Relaxed structures from a DFT study of an adlayer of (CH3)3CN on Mo(321)

They can include metastable forms and reference structures, such as a clean host or a free molecule. Learned potentials proposed many of the starting structures, and made any amorphous part.

A slab (C24H54Mo66N6), relaxed in rev-vdW-DF2 with the first 30 atoms held:
150
Lattice="9.9571 0 0 -1.9914 11.1768 0 0 0 27.5" pbc="T T F"
Mo 0 0 6
Mo 7.966 1.863 6
Mo 5.974 3.726 6
Mo 3.983 5.588 6
Mo 1.991 7.451 6
Mo 0 9.314 6
Mo 2.987 0.532 6.841
Mo 0.996 2.395 6.841
Mo 8.961 4.258 6.841
Mo 6.97 6.121 6.841
Mo 4.978 7.983 6.841
Mo 2.987 9.846 6.841
Mo 5.974 1.065 7.683
Mo 3.983 2.927 7.683
Mo 1.991 4.79 7.683
Mo 0 6.653 7.683
Mo 7.966 8.516 7.683
Mo 5.974 10.379 7.683
Mo 8.961 1.597 8.525
Mo 6.97 3.46 8.525
Mo 4.978 5.322 8.525
Mo 2.987 7.185 8.525
Mo 0.996 9.048 8.525
Mo -0.996 10.911 8.525
Mo 3.983 0.266 9.366
Mo 1.991 2.129 9.366
Mo 0 3.992 9.366
Mo 7.966 5.854 9.366
Mo 5.974 7.717 9.366
Mo 3.983 9.58 9.366
Mo 6.983 0.801 10.194
Mo 4.989 2.671 10.238
Mo 3.011 4.525 10.191
Mo 1.01 6.395 10.216
Mo -0.985 8.262 10.179
Mo 6.973 10.122 10.221
Mo 0.024 10.617 11.042
Mo 0.033 1.314 11.058
Mo 8.008 3.183 11.07
Mo 6.027 5.042 11.077
Mo 4.029 6.884 11.055
Mo 2.015 8.741 11.057
Mo 3.01 1.874 11.848
Mo 1.051 3.726 11.918
Mo -0.952 5.642 11.859
Mo 6.989 7.465 11.907
Mo 4.976 9.329 11.855
Mo 3.003 11.172 11.9
Mo 5.974 2.278 12.745
Mo 2.044 6.01 12.723
Mo 7.946 9.732 12.735
Mo 7.964 0.492 12.806
Mo 4.014 4.168 12.845
Mo 0.023 7.917 12.791
Mo 8.966 3.051 13.448
Mo 0.957 10.442 13.411
Mo 0.985 1.092 13.468
Mo 7.049 4.842 13.49
Mo 4.985 6.733 13.479
Mo 3.016 8.509 13.454
N 9.046 1.233 14.393
Mo 3.937 1.487 14.411
N 5.143 4.903 14.416
Mo 5.973 8.99 14.419
Mo 3.881 10.834 14.383
Mo 1.962 3.384 14.46
Mo 0.144 5.306 14.452
Mo 7.912 7.252 14.474
N -0.068 7.326 14.893
H 2.342 7.129 15.091
H -0.749 9.642 15.253
H 1 10.254 15.444
H 2.617 8.943 15.483
H 0.946 0.249 15.747
H 7.228 4.277 15.75
C 2.125 7.974 15.789
C 0.188 9.576 15.825
C 8.964 1.12 15.851
H 7.24 2.341 15.913
C 5.143 4.813 15.88
C 0.623 8.13 15.936
N 4.866 0.435 15.959
N 0.979 4.294 16.049
H 4.658 6.909 16.001
N 6.946 8.061 16.049
H 6.69 10.177 15.967
H 7.113 0.02 16.069
H 5.131 2.658 16.052
H 8.786 3.242 16.115
H 3.272 5.763 16.05
H 3.481 3.427 16.153
H 0.954 1.95 16.27
C 6.199 11.106 16.31
C 0.425 0.993 16.364
C 8.236 2.329 16.377
C 4.561 3.534 16.403
C 6.571 4.878 16.396
C 4.295 5.944 16.391
H 6.943 5.904 16.401
H 2.631 7.723 16.724
H 4.833 9.187 16.835
H 0.007 10.022 16.807
H 2.598 0.866 17.135
H 8.905 5.446 17.131
H -0.887 7.57 17.326
C 0.199 7.601 17.285
H 0.476 0.664 17.408
H 6.658 4.462 17.411
H 0.582 6.6 17.381
H 8.189 9.906 17.423
H 6.224 11.055 17.402
C 4.683 0.412 17.452
H 8.113 2.287 17.467
H 4.62 3.55 17.5
H 4.302 5.984 17.487
C 6.697 8.269 17.539
H 3.187 9.453 17.547
C 0.787 4.313 17.571
C 5.246 8.738 17.748
H 2.209 6.027 17.753
C 3.384 1.108 17.853
H 6.088 2.067 17.873
H 3.488 2.189 17.905
H 1.505 9.824 17.912
C -0.598 4.89 17.954
H 4.59 7.901 18.013
C 2.533 10.169 18.023
H 0.589 8.202 18.118
H 8.666 4.09 18.233
C 1.945 5.096 18.246
C 7.684 9.306 18.174
H 6.71 0.468 18.328
C 5.811 1.087 18.266
H -0.066 2.377 18.254
H 1.712 2.421 18.282
H 2.845 4.469 18.279
H 6.053 6.293 18.334
C 0.809 3.007 18.408
H 7.801 6.588 18.488
C 6.817 7.056 18.498
H 5.169 9.466 18.566
H -0.51 5.551 18.827
H -1.504 8.808 18.773
H 3.066 0.766 18.852
H 7.144 9.981 18.855
H 2.754 10.181 19.103
H 5.445 1.228 19.297
H 1.663 5.327 19.285
H 0.775 3.332 19.461
H 6.655 7.46 19.511

A slab (C24H54Mo66N6), relaxed in rev-vdW-DF2 with the first 30 atoms held:
150
Lattice="9.9571 0 0 -1.9914 11.1768 0 0 0 27.5" pbc="T T F"
Mo 0 0 6
Mo 7.966 1.863 6
Mo 5.974 3.726 6
Mo 3.983 5.588 6
Mo 1.991 7.451 6
Mo 0 9.314 6
Mo 2.987 0.532 6.841
Mo 0.996 2.395 6.841
Mo 8.961 4.258 6.841
Mo 6.97 6.121 6.841
Mo 4.978 7.983 6.841
Mo 2.987 9.846 6.841
Mo 5.974 1.065 7.683
Mo 3.983 2.927 7.683
Mo 1.991 4.79 7.683
Mo 0 6.653 7.683
Mo 7.966 8.516 7.683
Mo 5.974 10.379 7.683
Mo 8.961 1.597 8.525
Mo 6.97 3.46 8.525
Mo 4.978 5.322 8.525
Mo 2.987 7.185 8.525
Mo 0.996 9.048 8.525
Mo -0.996 10.911 8.525
Mo 3.983 0.266 9.366
Mo 1.991 2.129 9.366
Mo 0 3.992 9.366
Mo 7.966 5.854 9.366
Mo 5.974 7.717 9.366
Mo 3.983 9.58 9.366
Mo 6.996 0.794 10.203
Mo 4.994 2.671 10.218
Mo 3.012 4.522 10.19
Mo 1.012 6.399 10.219
Mo -0.97 8.248 10.192
Mo 6.985 10.124 10.222
Mo 8.004 3.158 11.026
Mo 4.027 6.879 11.043
Mo 0.038 10.608 11.02
Mo 0.039 1.307 11.057
Mo 6.009 5.031 11.056
Mo 2.032 8.76 11.056
Mo 4.999 0.033 11.906
Mo 2.974 1.876 11.879
Mo 1.018 3.755 11.902
Mo 8.942 5.605 11.875
Mo 6.982 7.472 11.91
Mo 4.966 9.337 11.895
Mo 5.985 2.322 12.709
Mo 2.002 6.054 12.7
Mo 7.975 9.783 12.703
Mo 7.997 0.494 12.843
Mo 4.012 4.188 12.824
Mo 0.035 7.924 12.818
Mo 1.074 1.098 13.45
Mo 8.979 2.948 13.418
Mo 7.028 4.816 13.449
Mo 4.974 6.666 13.444
Mo 3.066 8.563 13.438
Mo 1.006 10.415 13.418
Mo 0.007 5.361 14.403
Mo 6.01 9.116 14.396
Mo 3.991 1.571 14.471
Mo 1.846 3.539 14.469
Mo 7.823 7.252 14.477
Mo 3.866 10.996 14.491
N 3.85 3.601 14.857
N -0.164 7.371 14.908
H 7.727 2.336 14.985
N 5.837 11.088 14.994
H 3.558 5.972 15.084
H -0.272 9.855 15.055
H 1.626 9.767 15.234
H -0.382 2.459 15.364
H 6.696 4.511 15.49
H 5.333 6.264 15.532
H 2.591 7.884 15.486
H 0.752 0.634 15.559
C 8.558 2.144 15.71
H 6.08 2.799 15.743
C 0.606 9.565 15.677
C 4.373 5.771 15.813
C 4.538 4.277 15.975
N 0.807 4.449 16.017
C 0.496 8.096 16.015
N 6.825 8.088 15.986
H 7.986 10.225 16.012
N 4.776 0.671 16.098
C 8.552 0.665 16.053
C 5.988 3.843 16.055
C 0.003 0.123 16.216
H 1.847 6.42 16.172
C 1.869 7.509 16.248
H 4.339 7.965 16.516
H 8.345 2.785 16.56
H 0.581 10.203 16.552
H 4.062 6.236 16.749
H 8.507 5.32 16.892
H 2.463 1.366 16.964
H 6.372 3.924 17.081
H 2.779 4.178 17.108
H -1.204 8.74 17.091
H 4.823 9.525 17.067
H 0.383 0.297 17.232
H 6.786 0.933 17.162
C 3.812 3.873 17.239
H 6.374 5.817 17.222
H 2.28 7.794 17.222
H 3.829 2.798 17.341
C -0.369 8.07 17.269
C 4.868 8.466 17.32
C 7.796 0.595 17.373
C 6.315 8.004 17.4
H 0.48 2.246 17.466
C 0.465 4.431 17.497
H -0.778 7.084 17.487
C 4.435 0.589 17.594
H 2.362 9.58 17.59
C 8.932 4.745 17.726
C 2.919 0.826 17.803
H 5.762 10.78 17.81
H 8.328 3.839 17.862
H 0.386 11.058 17.938
H 5.731 2.393 18.043
C 6.365 6.581 17.994
H 8.26 1.267 18.112
C 0.737 3.065 18.139
H 4.245 4.341 18.137
H 0.192 8.443 18.142
H 7.354 9.856 18.133
C 2.709 10.396 18.227
H 2.311 5.454 18.281
H 0.866 6.466 18.305
H 4.347 8.29 18.274
H 1.783 2.971 18.426
C 1.228 5.447 18.411
C 7.004 8.887 18.49
H 3.763 10.257 18.454
C 5.227 1.572 18.552
H 5.493 6.41 18.645
H 7.256 6.445 18.611
H 2.746 1.382 18.73
H 8.815 5.315 18.657
H 7.849 8.375 18.961
H 5.987 1.024 19.121
H 0.136 2.967 19.058
H 2.166 10.346 19.186
H 4.537 2.013 19.284
H 6.261 9.07 19.283
H 1.025 5.139 19.45
